Relaxed point defects in SiAl3Ti4 (P4/mmm)

Each is one defect in a periodic cell, named by the atoms that it adds and removes. Nearby atoms may have rearranged, and its site needn't be the most stable one. Unless it was free, the lattice is the bulk crystal's, which may come from another functional.

One Ti vacancy (Al24Si8Ti31, net moment 3.3 μB), relaxed in r2SCAN:
63
Lattice="-11.1478 0 0 5.5739 5.5739 7.9925 0 22.2957 15.9851" pbc="T T T"
Al -8.385 0.022 0.016
Al -8.366 2.782 3.975
Al -5.57 2.785 3.99
Ti -6.953 4.195 5.986
Ti -4.197 4.208 6.002
Ti -1.376 4.198 5.994
Ti 1.377 4.178 5.962
Ti 1.376 6.95 5.994
Ti -6.939 6.951 6.002
Ti -4.196 6.952 5.952
Ti -1.396 6.951 6.027
Si 5.55 5.55 7.959
Al -5.552 8.337 8.008
Al 2.805 8.349 7.999
Al -2.792 8.356 8.013
Al 0.004 8.358 7.999
Al -8.351 11.142 7.998
Si -5.58 11.147 7.994
Si -0.002 11.145 8.001
Al -2.789 11.152 7.999
Ti -4.197 9.749 9.991
Ti -6.942 9.754 9.991
Ti -1.368 9.78 9.991
Ti 1.383 9.769 9.991
Ti -6.95 12.516 9.991
Ti -4.2 12.546 9.991
Ti -1.379 12.531 9.991
Ti 1.377 12.525 9.991
Si -0.002 11.145 11.98
Al 2.797 11.142 11.984
Si 5.568 11.147 11.987
Al -2.789 11.152 11.983
Al -8.36 13.935 11.988
Al -5.579 13.94 11.991
Al -0.006 13.945 11.984
Al -2.798 13.953 11.982
Al -8.356 16.717 11.991
Si -5.598 16.698 12.022
Si -0.001 16.716 11.987
Ti -6.953 15.342 13.995
Ti -1.376 15.346 13.987
Ti 1.377 15.326 14.019
Ti -4.197 15.356 13.98
Ti -6.939 18.099 13.98
Ti -4.196 18.1 14.029
Ti -1.396 18.099 13.954
Ti 1.376 18.097 13.987
Al -5.58 19.519 15.99
Al -2.787 19.509 15.985
Al -0.005 19.514 15.983
Al 2.776 19.527 15.991
Si -5.575 22.29 15.987
Al -2.782 22.291 15.983
Ti -6.967 20.928 17.983
Ti -4.205 20.919 17.983
Ti -1.39 20.906 17.983
Ti 1.34 21.033 17.983
Ti -1.262 23.636 17.983
Ti -6.972 23.673 17.983
Ti -4.176 23.669 17.983
Al 2.763 22.317 19.966
Al -2.769 25.071 19.975
Al 0.022 25.059 19.966

One Al vacancy (Al23Si8Ti32), relaxed in r2SCAN:
63
Lattice="-11.1478 0 0 5.5739 5.5739 7.9925 0 22.2957 15.9851" pbc="T T T"
Ti -9.773 1.373 1.927
Ti -1.375 1.373 1.927
Al 0 2.787 3.931
Al -8.376 2.787 3.969
Al -5.574 2.787 3.991
Al -2.771 2.787 3.969
Al -8.361 5.574 3.996
Si -5.574 5.588 4.018
Al -2.787 5.574 3.996
Ti -6.961 4.192 5.97
Ti -4.187 4.192 5.97
Ti -1.368 4.185 5.976
Ti 1.368 4.185 5.976
Ti -1.375 6.939 5.978
Ti 1.375 6.939 5.978
Ti -6.949 6.947 6.066
Ti -4.199 6.947 6.066
Al -2.749 8.361 7.993
Al 0 8.361 7.993
Al 2.749 8.361 7.993
Ti -6.949 9.775 9.919
Ti -4.199 9.775 9.919
Ti -1.375 9.782 10.007
Ti 1.375 9.782 10.007
Ti -6.961 12.53 10.015
Ti -4.187 12.53 10.015
Ti -1.368 12.537 10.009
Ti 1.368 12.537 10.009
Si -5.574 11.134 11.967
Al -5.574 13.935 11.994
Al -2.771 13.935 12.016
Al 2.771 13.935 12.016
Al -8.361 16.722 11.989
Al -2.787 16.722 11.989
Si 0 16.708 12.011
Al 0 13.935 12.054
Ti -6.949 15.356 13.97
Ti -4.199 15.356 13.97
Ti -9.761 18.104 13.963
Ti -6.942 18.111 13.969
Ti -4.206 18.111 13.969
Ti -1.387 18.104 13.963
Ti -1.375 15.349 14.058
Ti 1.375 15.349 14.058
Si -5.574 16.734 15.985
Al -2.813 16.748 15.985
Al 2.813 16.748 15.985
Si 0 16.769 15.985
Al -8.357 19.509 15.985
Al -5.574 19.509 15.985
Al -2.791 19.509 15.985
Al 0 19.509 15.985
Si 0 22.249 15.985
Al -8.335 22.269 15.985
Si -5.574 22.284 15.985
Al -2.813 22.269 15.985
Ti -6.942 20.907 18.001
Ti -4.206 20.907 18.001
Ti -1.387 20.913 18.007
Ti 1.387 20.913 18.007
Ti -6.949 23.661 18
Ti -4.199 23.661 18
Si 0 22.309 19.96

One Si vacancy (Al24Si7Ti32), relaxed in r2SCAN:
63
Lattice="-11.1478 0 0 5.5739 5.5739 7.9925 0 22.2957 15.9851" pbc="T T T"
Al -8.355 0 0
Si -5.574 0 0
Al -2.793 0 0
Ti -1.396 1.396 2.003
Ti 1.396 1.396 2.003
Al -2.787 2.787 3.996
Al 0 2.792 3.982
Al 2.787 2.787 3.996
Al -8.366 5.574 4.01
Al -2.782 5.574 4.01
Si 0 5.574 3.996
Si -5.574 5.574 4.05
Ti -4.178 4.178 5.99
Ti -1.367 4.192 5.989
Ti 1.367 4.192 5.989
Ti 4.178 4.178 5.99
Ti -6.97 6.97 5.99
Ti -4.178 6.97 5.99
Ti -1.367 6.956 5.989
Ti 1.367 6.956 5.989
Al -5.574 8.367 7.993
Al -2.779 8.369 7.993
Al 0 8.38 7.993
Al 2.779 8.369 7.993
Al -8.38 11.148 7.993
Si -5.574 11.148 7.993
Al -2.767 11.148 7.993
Si 0 11.148 7.993
Ti -6.956 9.781 9.996
Ti -4.192 9.781 9.996
Ti -1.372 9.776 10.021
Ti 1.372 9.776 10.021
Ti -6.956 12.514 9.996
Ti -4.192 12.514 9.996
Ti -1.372 12.52 10.021
Ti 1.372 12.52 10.021
Al -5.574 13.93 11.975
Al -2.787 13.935 11.989
Al 0 13.94 12.003
Al 2.787 13.935 11.989
Si 0 16.722 11.989
Ti -6.946 15.35 13.957
Ti -4.202 15.35 13.957
Ti -1.382 15.355 13.981
Ti 1.382 15.355 13.981
Ti -6.946 18.094 13.957
Ti -4.202 18.094 13.957
Ti -1.382 18.088 13.981
Ti 1.382 18.088 13.981
Al -5.574 19.489 15.985
Al -2.795 19.501 15.985
Al 0 19.503 15.985
Al 2.795 19.501 15.985
Ti -6.941 20.914 17.989
Ti -4.207 20.914 17.989
Ti -1.396 20.899 17.988
Ti 1.396 20.899 17.988
Ti -6.941 23.678 17.989
Ti -4.207 23.678 17.989
Si 0 22.296 19.927
Al -2.792 22.296 19.967
Al 2.792 22.296 19.967
Al -5.574 25.078 19.995
